Relaxed structures: F-43m GaSb(110) on Pnma YF3(010)

1 cell of GaSb(110) on 1 of YF3(010), with [1-10] along [001]; the film is strained by +4.3% and +0.4% in the plane and −1.5% along its normal. The learned potential PET-MAD placed the film on the substrate, for up to three pairs of terminations. DFT then relaxed up to 6 Å on each side of the interface, with the rest of the substrate held and the rest of the film rigid, and the same atoms of each slab alone.

The interface (36 F, 11 Ga, 11 Sb and 12 Y atoms), relaxed in r2SCAN+rVV10:
70
Lattice="4.3396 0 0 0 6.3697 0 0 0 57.6" pbc="T T F"
F 3.741 1.006 7.243
F 2.769 4.191 7.243
F 1.725 0.131 8.468
Y 2.512 2.375 8.512
F 0.448 3.318 8.468
Y 3.999 5.559 8.511
F 3.79 1.052 9.828
F 2.72 4.237 9.829
F 1.651 2.14 10.663
F 0.52 5.327 10.663
Y 0.273 0.836 11.955
F 3.97 3.051 11.963
Y 1.893 4.021 11.955
F 2.541 6.234 11.964
F 1.659 2.127 13.243
F 0.511 5.311 13.243
F 3.829 1.058 14.105
F 2.68 4.243 14.105
F 1.801 0.134 15.383
Y 2.441 2.351 15.383
F 0.369 3.319 15.383
Y 4.068 5.535 15.383
F 3.829 1.058 16.66
F 2.68 4.243 16.66
F 1.659 2.127 17.523
F 0.511 5.311 17.523
Y 0.272 0.834 18.8
F 3.97 3.051 18.8
Y 1.898 4.019 18.8
F 2.539 6.236 18.8
F 1.659 2.127 20.078
F 0.511 5.311 20.078
F 3.829 1.058 20.94
F 2.68 4.243 20.94
F 1.791 0.135 22.212
Y 2.444 2.346 22.215
F 0.368 3.33 22.226
Y 4.06 5.545 22.224
F 3.808 1.05 23.518
F 2.662 4.245 23.481
F 1.61 2.11 24.327
F 0.505 5.336 24.392
F 3.897 3.078 25.626
Y 1.846 3.989 25.587
Y 0.3 0.838 25.706
F 2.607 6.216 25.663
F 1.565 2.246 26.87
F 0.74 5.264 27.038
Sb 3.431 0.901 28.842
Ga 1.236 5.882 29.32
Ga 3.432 2.363 31.03
Sb 1.266 3.908 31.049
Sb 3.43 0.77 33.164
Ga 1.26 5.563 33.162
Ga 3.432 2.377 35.291
Sb 1.261 3.953 35.291
Sb 3.431 0.768 37.418
Ga 1.262 5.561 37.418
Ga 3.432 2.377 39.545
Sb 1.261 3.953 39.545
Sb 3.431 0.768 41.672
Ga 1.262 5.561 41.671
Ga 3.432 2.377 43.798
Sb 1.261 3.953 43.798
Sb 3.433 0.784 45.935
Ga 1.264 5.569 45.919
Sb 1.264 3.925 48.034
Ga 3.436 2.348 48.128
Ga 1.257 6.008 49.636
Sb 3.427 0.938 50.399

The strained slab of F-43m GaSb(110) alone (11 Ga and 11 Sb atoms), relaxed in r2SCAN+rVV10:
22
Lattice="4.3396 0 0 0 6.3697 0 0 0 35.84" pbc="T T F"
Sb 3.409 0.962 7.065
Ga 1.237 6.036 7.83
Ga 3.415 2.373 9.335
Sb 1.245 3.95 9.43
Sb 3.413 0.81 11.528
Ga 1.243 5.592 11.546
Ga 3.41 2.4 13.667
Sb 1.24 3.977 13.667
Sb 3.409 0.792 15.794
Ga 1.24 5.585 15.794
Ga 3.41 2.4 17.921
Sb 1.24 3.977 17.921
Sb 3.409 0.792 20.048
Ga 1.24 5.585 20.048
Ga 3.41 2.4 22.174
Sb 1.24 3.977 22.174
Sb 3.412 0.808 24.312
Ga 1.243 5.593 24.295
Sb 1.243 3.948 26.41
Ga 3.415 2.372 26.504
Ga 1.236 6.032 28.012
Sb 3.406 0.962 28.775
